Relaxed structures from a DFT study of the gas-phase oxidative addition NbCp(CO)3 + HCl → NbHCpCl(CO)3

They can include metastable forms and fragments. Learned potentials proposed many of the starting structures.

A free molecule (8 C, 1 Cl, 6 H, 1 Nb and 3 O atoms, singlet), relaxed in ωB97X-D3(BJ):
19
pbc="F F F"
Nb 0.038 0.677 0.025
C -1.075 -1.18 -0.992
H -2.034 -1.08 -1.499
C 0.193 -1.129 -1.616
H 0.378 -0.892 -2.662
C 1.184 -1.319 -0.625
H 2.259 -1.343 -0.801
C 0.529 -1.517 0.635
H 1.014 -1.766 1.577
C -0.879 -1.431 0.406
H -1.663 -1.602 1.141
C 2.083 1.277 0.404
O 3.136 1.636 0.608
C -0.287 0.812 2.064
O -0.465 0.914 3.191
C -1.934 1.527 -0.254
O -2.946 2.016 -0.391
Cl 0.453 2.099 -1.987
H 0.015 2.3 0.778

The reactants' complex (8 C, 1 Cl, 6 H, 1 Nb and 3 O atoms, singlet), relaxed in ωB97X-D3(BJ):
19
pbc="F F F"
Nb 0.423 -0.229 -0.254
C -0.758 0.006 1.81
H -0.353 -0.378 2.746
C -0.555 1.322 1.276
H 0.03 2.119 1.735
C -1.303 1.425 0.074
H -1.369 2.301 -0.571
C -1.95 0.18 -0.145
H -2.595 -0.063 -0.989
C -1.63 -0.689 0.932
H -1.988 -1.711 1.056
C 0.055 -0.931 -2.15
O -0.146 -1.323 -3.215
C 1.576 0.928 -1.518
O 2.188 1.61 -2.218
C 1.085 -2.2 -0.288
O 1.383 -3.311 -0.311
Cl 2.654 -0.065 1.199
H 3.255 1.011 0.832
